Relaxed structures from a DFT study of the reaction Si-N + CH3OH → Si-OCH3 + H-N of one molecule with one Si-N bond in hydrogenated amorphous silicon carbonitride (SiCN:H) with 39% H (modelled as Si36N22C28H54)

They can include metastable forms, forms that only their symmetry keeps from distorting, and reference structures, such as a clean host or a free molecule. Many lattices were held, and may come from another functional. Learned potentials proposed many of the starting structures, and made any amorphous part.

A cell of the film with the gas or its products, at a minimum along the reaction's path (29 C, 58 H, 22 N, 1 O and 36 Si atoms), relaxed in r2SCAN+rVV10:
146
Lattice="11.5693 0.2679 -0.4327 0.2692 11.4984 0.0281 -0.4302 0.0328 11.6362" pbc="T T T"
C 7.902 11.055 0.125
Si 8.848 0.964 0.332
H 8.305 3.378 0.301
C 5.402 6.877 0.35
N 4.993 2.958 0.41
H 0.431 3.432 0.589
H 0.54 5.324 0.655
H 11.445 8.429 0.736
H 3.592 9.709 0.72
C 0.217 2.387 0.798
H 9.919 6.505 0.824
H 8.203 6.047 0.918
C 8.048 2.574 1.011
Si 3.447 3.646 0.966
Si 3.702 6.76 1.094
H 6.16 6.922 1.139
C 0.761 8.81 1.147
H 4.814 10.792 1.092
Si 1.798 1.477 1.209
H 11.052 2.677 1.168
Si 0.38 10.642 1.213
C 5.083 0.226 1.253
C 9.036 6.476 1.478
C 10.201 0.266 1.572
Si 6.305 3.05 1.579
Si 7.009 10.978 1.824
H 10.748 1.158 1.908
H 8.615 2.827 1.927
O 8.626 7.785 1.884
N 1.815 11.388 1.863
H 6.452 4.483 1.959
C 3.391 5.166 1.98
C 2.937 2.373 2.291
H 9.252 5.828 2.339
H 4.096 8.88 2.327
H 11.603 6.817 2.443
H 9.345 8.212 2.376
C 3.497 7.98 2.513
Si 4.343 1.207 2.624
H 4.311 5.02 2.576
Si 1.688 8.399 2.729
N 6.305 9.739 2.862
N 7.82 0.318 2.98
N 5.751 2.174 2.997
H 6.832 8.877 3.012
Si 9.718 11.24 3.248
H 9.7 9.749 3.34
C 0.946 6.845 3.405
Si 2.151 5.429 3.451
Si 2.149 11.279 3.542
H 5.663 6.698 3.675
N 1.488 9.725 3.841
Si 2.118 2.604 3.929
N 1.17 4.057 3.929
Si 6.905 1.38 4.013
C 3.952 11.527 3.957
Si 4.331 7.262 4.059
N 1.07 1.209 4.159
H 7.341 3.554 4.296
Si 5.38 10.313 4.259
H 0.672 6.973 4.462
N 7.761 2.703 4.67
H 10.8 5.669 4.706
N 3.371 5.856 4.672
H 1.238 9.432 4.773
N 10.566 11.682 4.816
N 10.532 3.036 4.938
H 5.481 4.352 4.998
C 5.943 0.318 5.183
C 4.779 8.739 5.191
Si 0.015 4.163 5.27
H 9.583 8.569 5.3
Si -0.162 1.264 5.356
Si 4.195 1.002 5.487
C 3.259 2.715 5.464
Si 4.098 4.474 5.524
H 8.579 5.528 5.511
Si 8.986 3.08 5.807
H 3.901 9.037 5.783
H 5.544 8.4 5.907
H 8.375 9.713 5.904
C 9.359 9.274 6.108
H 6.816 11.655 6.112
H 0.826 8.469 6.335
H 1.558 10.096 6.258
Si 10.686 10.58 6.253
C 8.673 4.836 6.357
N 0.973 4.157 6.715
N 0.768 1.392 6.824
H 1.533 5.002 6.843
C 0.822 9.472 6.787
Si 1.939 2.721 6.899
H 7.728 4.867 6.914
N 3.845 0.228 6.978
H 9.463 5.214 7.016
H 9.291 8.701 7.039
H 4.545 10.802 7.04
N 8.568 2.066 7.21
N 4.105 4.88 7.203
H 7.612 2.419 7.365
H 4.215 5.855 7.466
C 10.662 11.45 7.942
H 5.534 2.845 8.006
H 7.225 10.951 7.981
H 2.915 8.588 8.332
Si 0.363 0.785 8.378
Si 8.842 0.877 8.446
Si 4.352 3.671 8.414
Si 1.697 9.449 8.435
Si 3.328 0.721 8.527
C 2.849 2.558 8.511
H 0.686 5.973 8.761
N 7.788 11.284 8.759
H 11.199 4.936 8.892
C 2.083 11.208 8.921
H 9.305 8.554 9.223
H 5.608 1.053 9.349
H 10.852 6.634 9.318
Si 10.936 10.299 9.466
N 0.221 2.111 9.557
C 0.078 5.628 9.602
H 4.679 4.348 9.685
N 0.648 8.829 9.702
C 4.701 0.644 9.801
H 6.687 9.229 9.882
C 9.434 9.314 10.01
H 5.198 11.085 10.031
Si 1.818 2.637 10.081
H 8.555 2.614 10.113
Si 7.804 10.183 10.143
C 9.029 1.624 10.204
Si 10.83 1.778 10.469
H 3.608 9.404 10.666
Si 1.941 11.209 10.751
H 9.684 8.762 10.922
N 2.035 4.015 11.145
C 0.078 11.233 11.117
Si 1.079 5.469 11.152
C 2.345 1.321 11.285
H 5.18 6.043 11.346
Si 1.399 8.461 11.262
C 2.788 9.669 11.343
H 6.654 11.653 11.289
H 5.077 7.814 11.378
Si 4.182 1.341 11.463
N 2.034 6.872 11.468

A cell of the film with the gas or its products, at a minimum along the reaction's path (29 C, 58 H, 22 N, 1 O and 36 Si atoms), relaxed in r2SCAN+rVV10:
146
Lattice="11.5693 0.2679 -0.4327 0.2692 11.4984 0.0281 -0.4302 0.0328 11.6362" pbc="T T T"
C 5.433 6.991 0.141
C 7.839 11.038 0.094
Si 8.774 0.968 0.25
H 8.247 3.388 0.184
N 4.935 3.014 0.29
H 0.287 3.515 0.43
H 0.439 5.447 0.404
H 3.534 9.803 0.647
C 0.107 2.465 0.654
H 11.489 8.52 0.684
Si 3.405 3.723 0.834
C 7.98 2.593 0.9
Si 3.756 6.861 0.93
H 6.217 6.917 0.903
H 10.938 2.727 1.022
C 0.777 8.926 1.026
H 4.754 10.861 1.013
Si 1.704 1.593 1.101
Si 0.327 10.726 1.114
C 5.004 0.304 1.174
C 10.125 0.291 1.49
Si 6.247 3.112 1.461
H 10.642 1.198 1.843
H 8.543 2.846 1.817
H 6.433 4.547 1.804
C 3.488 5.261 1.804
Si 6.938 11.083 1.774
N 1.729 11.515 1.776
C 2.829 2.499 2.191
H 0.384 6.572 2.241
H 4.218 8.957 2.156
H 4.418 5.087 2.373
C 3.576 8.092 2.358
Si 4.234 1.312 2.522
H 10.383 4.994 2.572
Si 1.762 8.534 2.568
N 6.241 9.842 2.802
N 7.758 0.441 2.92
N 5.646 2.271 2.878
H 9.582 6.533 3.006
C 1.046 6.913 3.044
H 6.853 9.08 3.099
H 9.468 9.754 3.174
Si 9.631 11.239 3.167
C 9.807 5.516 3.346
Si 2.321 5.588 3.26
H 8.871 4.975 3.523
Si 2.046 11.412 3.455
H 5.782 6.895 3.55
N 1.479 9.807 3.727
C 3.577 0.148 3.837
Si 6.779 1.479 3.916
Si 2.034 2.747 3.863
N 1.331 4.327 3.932
H 0.417 7.012 3.931
Si 4.42 7.393 3.923
N 0.932 1.366 4.061
Si 5.274 10.432 4.173
N 3.503 5.976 4.504
O 10.535 5.577 4.573
H 1.205 9.484 4.644
N 7.468 2.823 4.694
H 6.784 3.579 4.669
N 10.567 11.552 4.699
Si 11.29 1.496 4.874
H 10.459 3.674 4.9
N 10.128 2.723 5.047
H 5.464 4.417 5.015
C 5.837 0.392 5.074
C 4.732 8.852 5.095
H 9.588 8.495 5.202
Si 0.561 5.074 5.31
Si 4.112 1.085 5.401
C 3.194 2.802 5.375
Si 4.06 4.582 5.453
H 1.088 6.394 5.693
H 3.816 9.083 5.656
H 5.493 8.549 5.831
H 6.476 0.22 5.948
Si 8.654 2.924 5.91
H 8.374 9.591 5.892
H 8.605 5.437 5.999
C 9.376 9.169 6.04
H 1.536 10.114 6.16
Si 10.668 10.51 6.161
H 0.866 8.461 6.262
N 0.817 4.048 6.63
N 0.748 1.31 6.713
C 8.523 4.605 6.703
C 0.831 9.469 6.703
Si 1.863 2.691 6.77
N 3.799 0.3 6.895
H 9.36 8.564 6.953
H 4.543 10.896 6.954
N 8.195 1.76 7.131
N 4.007 4.993 7.119
H 7.191 1.939 7.249
H 7.547 4.666 7.203
H 0.114 4.061 7.367
H 3.876 5.958 7.403
H 9.287 4.746 7.476
H 5.411 2.954 7.84
C 10.592 11.42 7.85
H 7.149 10.737 7.997
Si 0.295 0.778 8.279
Si 4.233 3.757 8.3
H 2.929 8.65 8.287
Si 8.708 0.726 8.398
Si 3.269 0.779 8.441
C 2.76 2.602 8.402
Si 1.692 9.489 8.351
H 0.86 5.831 8.528
H 11.148 5.074 8.8
N 7.716 11.086 8.765
C 2.038 11.252 8.845
H 11.074 6.846 8.951
H 9.299 8.538 9.196
H 5.547 1.153 9.265
N 0.129 2.158 9.421
C 0.175 5.716 9.375
Si 10.906 10.309 9.392
H 4.573 4.387 9.59
N 0.637 8.872 9.612
C 4.651 0.71 9.709
H 5.178 11.154 9.915
H 8.395 2.535 9.97
Si 1.734 2.691 9.966
H 6.709 9.048 10.001
C 9.453 9.274 10.002
C 8.93 1.58 10.1
Si 7.785 10.062 10.185
Si 10.733 1.818 10.337
H 3.61 9.539 10.6
Si 1.885 11.28 10.668
H 9.785 8.697 10.869
N 1.971 4.082 11.025
Si 1.072 5.566 10.986
C 0.021 11.295 11.011
H 5.152 6.216 11.051
C 2.27 1.401 11.19
Si 1.396 8.539 11.161
H 6.587 11.577 11.198
H 5.131 7.977 11.257
C 2.765 9.762 11.259
Si 4.115 1.402 11.365
N 2.037 6.95 11.358

A cell of the film after the reaction (29 C, 58 H, 22 N, 1 O and 36 Si atoms), relaxed in r2SCAN+rVV10:
146
Lattice="11.5693 0.2679 -0.4327 0.2692 11.4984 0.0281 -0.4302 0.0328 11.6362" pbc="T T T"
C 7.841 11.014 0.114
H 8.242 3.352 0.183
C 5.429 6.953 0.196
Si 8.782 0.935 0.266
N 4.936 2.984 0.318
H 0.29 3.476 0.457
H 0.455 5.399 0.46
C 0.117 2.424 0.679
H 11.49 8.483 0.713
H 3.551 9.773 0.666
C 7.984 2.563 0.909
Si 3.404 3.693 0.863
H 10.95 2.681 1.049
Si 3.749 6.825 0.979
H 6.212 6.869 0.959
H 4.763 10.836 1.043
Si 1.718 1.555 1.117
C 0.782 8.887 1.068
Si 0.342 10.687 1.134
C 5.016 0.282 1.192
C 10.134 0.25 1.511
Si 6.252 3.085 1.482
H 8.552 2.835 1.817
H 6.443 4.521 1.821
C 3.47 5.224 1.849
Si 6.945 11.06 1.799
N 1.745 11.477 1.789
H 10.652 1.153 1.869
C 2.836 2.462 2.215
H 4.217 8.927 2.199
H 0.357 6.547 2.287
H 4.395 5.043 2.424
C 3.574 8.064 2.404
Si 4.252 1.288 2.543
H 10.336 4.8 2.61
Si 1.764 8.492 2.622
H 9.542 6.377 2.843
N 6.259 9.823 2.838
N 5.665 2.248 2.909
N 7.772 0.42 2.951
C 1.027 6.881 3.085
H 6.867 9.055 3.123
H 9.446 9.7 3.16
Si 9.631 11.183 3.178
C 9.759 5.412 3.318
Si 2.285 5.545 3.307
H 8.809 4.913 3.545
Si 2.079 11.363 3.467
H 5.764 6.847 3.601
C 3.603 0.113 3.848
N 1.544 9.757 3.81
Si 2.021 2.706 3.88
N 1.285 4.269 3.947
Si 6.803 1.469 3.953
H 9.82 2.936 3.983
H 0.415 6.979 3.983
Si 4.406 7.358 3.972
N 0.953 1.297 4.075
Si 5.297 10.409 4.211
H 0.7 9.659 4.367
O 10.48 5.634 4.519
N 3.478 5.939 4.544
N 7.536 2.828 4.692
H 6.842 3.576 4.694
N 10.621 11.44 4.688
Si 11.31 1.421 4.868
N 10.156 2.681 4.913
C 5.847 0.396 5.118
H 5.441 4.352 5.067
C 4.736 8.829 5.131
H 9.505 8.454 5.245
Si 0.458 4.984 5.32
Si 4.101 1.063 5.42
C 3.165 2.77 5.397
Si 4.035 4.549 5.491
H 1.022 6.293 5.699
H 3.807 9.067 5.668
Si 8.742 2.932 5.905
H 5.48 8.522 5.883
H 8.33 9.625 5.882
H 6.462 0.234 6.01
H 8.7 5.435 6.029
C 9.306 9.157 6.063
H 1.495 9.8 6.061
Si 10.664 10.431 6.191
H 0.723 8.271 6.42
N 0.674 1.294 6.742
N 0.773 4.012 6.673
C 8.619 4.597 6.724
C 0.786 9.321 6.745
Si 1.823 2.663 6.792
N 3.744 0.26 6.891
H 4.365 10.8 6.911
H 9.235 8.572 6.986
N 8.287 1.78 7.15
H 7.65 4.652 7.24
N 4.009 4.97 7.157
H 7.304 2.044 7.302
H 0.051 3.984 7.39
H 3.66 5.88 7.439
H 9.392 4.726 7.491
H 5.378 2.907 7.767
C 10.592 11.362 7.874
H 7.132 10.745 8.011
Si 0.283 0.724 8.306
Si 4.226 3.702 8.304
H 2.925 8.602 8.322
Si 8.729 0.701 8.411
C 2.742 2.559 8.413
Si 1.678 9.429 8.368
Si 3.256 0.739 8.45
H 0.812 5.795 8.568
N 7.713 11.085 8.773
H 11.128 5.031 8.869
C 2.031 11.202 8.855
H 11.042 6.802 9.021
H 9.291 8.498 9.232
H 5.54 1.129 9.263
N 0.128 2.112 9.444
C 0.15 5.678 9.432
Si 10.905 10.262 9.422
H 4.616 4.264 9.611
C 4.648 0.685 9.715
N 0.635 8.828 9.653
H 5.181 11.131 9.922
H 8.41 2.501 9.99
Si 1.733 2.653 9.985
H 6.689 9.05 9.999
C 9.438 9.247 10.028
C 8.94 1.544 10.121
Si 7.776 10.051 10.191
Si 10.741 1.777 10.363
H 3.61 9.489 10.616
Si 1.889 11.236 10.682
H 9.751 8.681 10.911
N 1.974 4.044 11.048
Si 1.072 5.529 11.027
C 0.025 11.254 11.033
H 5.147 6.183 11.1
C 2.276 1.361 11.203
Si 1.4 8.502 11.199
H 6.589 11.561 11.227
H 5.132 7.943 11.32
C 2.772 9.723 11.282
Si 4.119 1.373 11.379
N 2.038 6.912 11.399

A cell of the film with the gas or its products, at a minimum along the reaction's path (29 C, 58 H, 22 N, 1 O and 36 Si atoms), relaxed in r2SCAN+rVV10:
146
Lattice="11.2505 -0.0813 -0.3651 -0.0861 11.3931 0.3412 -0.3669 0.3356 11.7494" pbc="T T T"
Si 7.007 0.474 -0.05
H 9.139 2.905 0.11
C 9.394 3.973 0.132
Si 10.934 8.131 0.157
H 3.533 0.761 0.262
H 5.979 1.483 0.33
H 0.135 5.978 0.328
Si 3.978 6.409 0.371
Si 2.493 8.766 0.382
Si 5.398 9.08 0.405
H 9.218 9.686 0.473
N 9.435 8.729 0.723
C 1.514 2.587 0.919
N 0.963 9.363 0.896
H 2.6 2.669 0.984
N 2.578 7.181 1.047
Si 8.121 7.598 0.968
H 1.223 1.551 1.144
N -0.055 6.573 1.135
H 9.43 4.31 1.171
N 3.887 9.503 1.199
H 5.991 5.258 1.331
C 7.822 -0.001 1.536
C 6.579 8.433 1.683
H 8.816 11.247 1.743
H 0.014 3.479 1.81
C 5.135 5.794 1.758
O 0.98 3.511 1.857
H 9.637 6.318 2.082
H 7.726 0.863 2.208
Si 1.317 6.775 2.169
H 4.546 5.052 2.317
N 8.701 6.658 2.322
Si 0.9 9.643 2.589
H 9.296 9.437 2.83
Si 7.073 9.887 2.8
H -0.092 10.713 2.816
Si 5.705 7.191 2.895
Si 3.914 9.405 2.976
H 5.338 0.061 3.064
H 10.942 4.804 3.074
N 0.522 8.053 3.147
H 2.004 1.215 3.304
N 2.068 5.805 3.338
H 4.127 3.074 3.407
N 2.376 10.027 3.42
H 1.926 4.807 3.464
H 9.666 1.139 3.584
H 9.36 4.251 3.648
N 4.184 7.767 3.638
C 5.407 10.381 3.597
C 8.609 9.312 3.687
C 10.428 4.31 3.899
Si 8.562 7.446 3.895
H 10.819 3.294 3.974
N 6.879 7.08 4.196
C 1.844 1 4.364
H 5.272 2.138 4.396
C 4.413 2.821 4.437
C 9.332 0.735 4.545
Si 3.028 6.704 4.477
H 0.843 1.374 4.604
H 6.047 4.99 4.607
H 8.274 0.998 4.677
H 5.436 10.258 4.689
Si 0.3 8.079 4.861
Si 9.507 10.273 4.981
Si 1.778 10.595 4.963
H 6.502 7.015 5.137
C 10.001 7.071 5.157
H 9.891 1.249 5.338
Si 2.971 2.071 5.33
Si 4.957 4.361 5.365
N 1.888 7.599 5.438
C 0.068 9.915 5.358
Si 10.508 5.291 5.477
N 1.895 3.37 5.596
N 3.634 5.506 5.597
H 0.971 3.029 5.848
H 8.278 4.61 6.179
Si 2.302 4.732 6.521
C 9.276 4.565 6.638
H 7.89 9.373 6.599
C 8.972 9.587 6.648
C 2.415 10.106 6.647
H 5.017 10.805 6.742
H 6.403 3.055 6.795
H 9.512 3.505 6.825
N 0.745 5.383 6.76
N 3.547 1.459 6.889
Si 9.877 7.939 6.88
C 5.578 3.751 7.03
Si 2.1 8.209 7.03
H 6.777 6.134 7.096
Si 0.611 10.11 7.178
Si 3.721 11.105 7.428
H 0.674 6.077 7.508
H 8.899 0.678 7.606
H 4.242 7.578 7.669
C 0.409 8.346 7.843
Si 4.214 2.787 7.875
H 6.384 8.473 7.982
Si 6.341 5.102 8.093
Si 9.293 10.668 8.131
C 3.021 4.249 8.172
N 9.011 7.128 8.192
C 3.302 7.539 8.24
Si 9.236 5.386 8.301
H 6.394 11.271 8.477
H 2.139 3.901 8.739
C -0.085 10.797 8.775
H 0.324 0.363 8.853
N 6.042 8.684 8.919
H 6.043 1.869 9.044
H 10.517 5.099 9.025
H 7.973 3.53 9.141
Si 3.587 5.802 9.099
N 3.815 10.551 9.071
C 7.799 4.616 9.161
N 5.323 5.93 9.223
C 4.988 1.957 9.332
Si 6.608 10.236 9.518
Si 3.489 8.86 9.59
Si 0.434 9.083 9.557
C 8.419 9.894 9.581
Si 8.847 8.04 9.709
Si 4.333 0.32 9.955
Si 5.914 7.361 10.047
H 4.961 2.651 10.182
N 10.516 8.251 10.218
N 1.958 9.062 10.4
H 8.932 10.378 10.418
H 2.521 1.812 10.519
H 7.62 1.488 10.797
Si 7.677 5.19 10.93
H 1.894 5.462 10.919
C 2.99 5.504 10.859
C 7.615 7.101 10.931
C 2.875 0.88 10.981
H 3.353 4.482 11.049
C 4.504 8.052 11.025
C 5.718 10.817 11.105
H 1.944 11.583 11.349
H 10.007 4.43 11.414
H 6.419 4.693 11.547
H 0.843 3.158 11.638

A cell of the film with the gas or its products, at a minimum along the reaction's path (29 C, 58 H, 22 N, 1 O and 36 Si atoms), relaxed in r2SCAN+rVV10:
146
Lattice="11.2505 -0.0813 -0.3651 -0.0861 11.3931 0.3412 -0.3669 0.3356 11.7494" pbc="T T T"
Si 7.004 0.499 -0.047
H 9.196 2.918 0.092
H 1.343 3.241 0.147
C 9.441 3.988 0.102
Si 10.937 8.144 0.157
H 3.483 0.781 0.271
H 5.966 1.498 0.333
H 0.132 5.988 0.325
Si 3.981 6.429 0.369
Si 2.495 8.785 0.387
Si 5.399 9.102 0.403
H 1.146 0.904 0.49
H 9.242 9.713 0.52
N 9.44 8.74 0.721
N 0.962 9.384 0.898
Si 8.121 7.614 0.962
O 0.658 1.493 1.084
C 1.333 2.746 1.127
H 9.534 4.304 1.141
N -0.041 6.583 1.136
N 2.59 7.207 1.064
N 3.886 9.532 1.195
H 6.004 5.283 1.31
C 7.82 0.02 1.537
H 2.371 2.649 1.479
C 5.145 5.809 1.744
C 6.581 8.454 1.678
H 8.816 11.29 1.742
H 0.783 3.374 1.832
H 9.624 6.316 2.075
H 7.716 0.884 2.209
Si 1.325 6.798 2.174
H 4.563 5.061 2.302
N 8.694 6.67 2.316
Si 0.888 9.658 2.596
H 9.297 9.453 2.832
Si 7.076 9.906 2.797
H -0.126 10.691 2.839
Si 5.711 7.207 2.882
H 10.955 4.749 3.036
Si 3.912 9.429 2.972
H 5.341 0.077 3.074
N 0.524 8.059 3.148
H 1.872 1.231 3.323
N 2.119 5.783 3.292
H 4.141 3.086 3.401
N 2.372 10.046 3.42
H 9.688 1.139 3.575
H 9.366 4.28 3.619
N 4.187 7.783 3.622
C 5.407 10.395 3.598
H 1.762 4.915 3.688
C 8.608 9.323 3.686
C 10.432 4.305 3.885
Si 8.56 7.458 3.889
H 10.767 3.271 3.985
N 6.877 7.089 4.189
C 1.813 1.013 4.393
H 5.276 2.146 4.399
C 4.417 2.829 4.432
C 9.34 0.743 4.535
Si 3.044 6.72 4.461
H 6.053 4.996 4.601
H 8.281 1.009 4.654
H 0.821 1.353 4.714
H 5.438 10.265 4.69
Si 0.299 8.089 4.86
Si 9.507 10.282 4.98
Si 1.774 10.607 4.965
H 6.493 7.049 5.128
C 10.001 7.079 5.151
H 9.89 1.258 5.334
Si 2.967 2.088 5.319
Si 4.961 4.372 5.361
N 1.891 7.597 5.429
C 0.068 9.919 5.361
Si 10.506 5.299 5.464
N 1.901 3.407 5.562
N 3.642 5.526 5.591
H 0.977 3.068 5.818
H 8.271 4.628 6.163
Si 2.307 4.755 6.514
C 9.269 4.576 6.622
H 7.891 9.381 6.6
C 8.973 9.597 6.647
C 2.416 10.112 6.646
N 0.743 5.391 6.749
H 6.399 3.066 6.798
H 9.496 3.515 6.811
H 5.012 10.835 6.751
N 3.529 1.481 6.886
Si 9.877 7.947 6.877
C 5.575 3.765 7.029
Si 2.104 8.215 7.023
H 6.772 6.148 7.096
Si 0.611 10.113 7.178
Si 3.711 11.126 7.43
H 0.666 6.085 7.497
H 8.905 0.688 7.603
H 4.247 7.596 7.67
C 0.413 8.349 7.841
Si 4.208 2.806 7.871
H 6.377 8.495 7.986
Si 6.342 5.115 8.095
Si 9.294 10.677 8.132
C 3.017 4.268 8.167
N 9.011 7.139 8.189
C 3.305 7.556 8.239
Si 9.235 5.394 8.29
H 6.394 11.288 8.479
H 2.132 3.924 8.73
C -0.083 10.801 8.774
H 0.326 0.367 8.853
N 6.032 8.704 8.923
H 10.523 5.105 8.999
H 6.032 1.892 9.051
H 7.975 3.543 9.138
Si 3.588 5.821 9.097
N 3.801 10.578 9.077
C 7.802 4.629 9.156
N 5.323 5.943 9.225
C 4.976 1.981 9.333
Si 6.607 10.254 9.521
Si 3.491 8.879 9.59
Si 0.436 9.087 9.557
C 8.418 9.905 9.582
Si 8.847 8.05 9.707
Si 4.328 0.346 9.96
Si 5.916 7.375 10.05
H 4.946 2.679 10.181
N 10.517 8.257 10.218
N 1.958 9.072 10.405
H 8.929 10.384 10.423
H 2.493 1.841 10.517
H 7.609 1.515 10.797
Si 7.705 5.197 10.934
C 2.969 5.54 10.851
H 1.87 5.555 10.887
C 7.618 7.114 10.928
C 2.851 0.909 10.979
C 4.504 8.071 11.026
H 3.277 4.503 11.057
C 5.711 10.842 11.105
H 1.943 11.583 11.299
H 10.045 4.425 11.361
H 6.447 4.698 11.552

A cell of the film with the gas or its products, at a minimum along the reaction's path (29 C, 58 H, 22 N, 1 O and 36 Si atoms), relaxed in r2SCAN+rVV10:
146
Lattice="11.2505 -0.0813 -0.3651 -0.0861 11.3931 0.3412 -0.3669 0.3356 11.7494" pbc="T T T"
Si 6.958 0.447 -0.06
H 8.999 2.815 0.082
C 9.306 3.868 0.141
Si 10.956 7.994 0.138
H 10.776 5.706 0.206
Si 4.152 6.271 0.226
H 3.515 0.733 0.268
H 5.937 1.472 0.297
Si 2.494 8.54 0.366
Si 5.381 9.017 0.374
H 9.277 9.605 0.457
N 9.462 8.643 0.712
N 2.656 6.892 0.828
N 0.994 9.139 0.921
O 1.357 4.377 1.018
Si 8.106 7.566 0.964
H 1.403 2.336 1.082
H 3.005 3.108 1.065
H 9.328 4.136 1.2
N -0.059 6.498 1.172
N 3.84 9.336 1.168
H 6.13 5.207 1.373
C 1.981 3.187 1.457
Si 1.512 5.906 1.613
C 5.231 5.734 1.711
C 6.567 8.41 1.668
H 8.751 11.216 1.739
C 7.673 11.373 1.876
H 7.673 0.849 2.201
H 4.614 4.988 2.236
H 9.457 6.082 2.205
N 8.637 6.661 2.369
H 10.589 7.653 2.474
Si 0.813 9.599 2.55
H 2.013 3.132 2.55
H 0.001 10.845 2.61
Si 7.003 9.873 2.799
Si 5.688 7.149 2.868
Si 3.838 9.307 2.937
H 9.227 9.461 2.885
H 10.882 4.825 3.015
H 2.399 0.962 3.184
N 2.032 5.74 3.233
N 0.087 8.245 3.286
H 5.127 11.405 3.327
H 4.179 3.032 3.352
N 2.276 9.827 3.429
C 5.3 10.34 3.548
H 9.546 1.155 3.619
H 9.332 4.228 3.628
N 4.139 7.686 3.569
H 1.723 4.878 3.69
C 8.53 9.327 3.731
H 10.816 3.322 3.936
C 10.401 4.33 3.861
Si 8.485 7.459 3.951
C 2.002 0.919 4.203
H 1.004 1.371 4.16
N 6.807 7.089 4.22
H 5.315 2.147 4.395
C 4.439 2.812 4.394
Si 2.932 6.685 4.374
C 9.231 0.755 4.59
H 6.008 5.019 4.567
H 5.321 10.252 4.645
H 8.173 1.007 4.736
Si 1.746 10.54 4.948
Si 0.177 8.14 4.96
Si 9.439 10.299 5.032
H 6.387 7.085 5.144
C 9.917 7.068 5.213
Si 3.004 2.023 5.262
Si 4.923 4.371 5.309
H 9.8 1.276 5.37
N 1.8 7.584 5.372
C 0.013 9.995 5.438
N 1.873 3.293 5.519
Si 10.479 5.287 5.462
N 3.559 5.483 5.511
H 0.967 2.919 5.797
H 8.299 4.487 6.202
Si 2.278 4.67 6.447
C 9.306 4.509 6.64
C 2.404 10.059 6.627
H 6.393 3.037 6.665
N 0.737 5.344 6.703
H 7.857 9.405 6.682
C 8.943 9.595 6.702
H 5.026 10.733 6.734
N 3.563 1.408 6.823
H 9.608 3.471 6.847
Si 9.829 7.93 6.913
C 5.577 3.723 6.961
H 6.899 6.024 6.979
Si 2.069 8.168 6.982
Si 0.612 10.118 7.22
Si 3.722 11.052 7.396
H 0.684 6 7.486
H 4.234 7.581 7.6
H 8.942 0.677 7.687
Si 4.224 2.743 7.809
C 0.388 8.325 7.824
H 6.472 8.508 7.933
Si 6.403 5.052 8.002
C 3.034 4.206 8.078
N 8.979 7.098 8.206
C 3.298 7.503 8.177
Si 9.312 10.657 8.191
Si 9.254 5.355 8.298
H 6.422 11.28 8.496
H 2.177 3.877 8.691
C -0.065 10.753 8.842
N 6.091 8.688 8.861
H 0.346 0.298 8.962
H 6.008 1.815 9.036
H 10.539 5.102 9.019
Si 3.657 5.754 8.982
N 3.787 10.509 9.048
H 8.01 3.475 9.112
C 7.817 4.558 9.128
N 5.39 5.946 9.067
C 4.945 1.915 9.295
Si 6.615 10.228 9.525
Si 3.476 8.807 9.551
Si 0.436 9.015 9.557
C 8.425 9.872 9.63
Si 8.842 8.004 9.723
Si 4.285 0.281 9.938
Si 5.96 7.344 9.952
H 4.909 2.617 10.138
N 10.515 8.172 10.202
N 1.961 8.966 10.385
H 2.431 1.743 10.547
H 8.941 10.35 10.469
H 7.581 1.439 10.783
H 3.824 4.374 10.831
C 3.258 5.314 10.751
H 2.205 5.072 10.921
Si 7.652 5.131 10.894
C 7.617 7.051 10.921
C 4.557 8.003 10.944
C 2.835 0.824 10.997
C 5.671 10.787 11.097
H 1.936 11.492 11.402
H 9.96 4.25 11.495
H 6.356 4.663 11.452
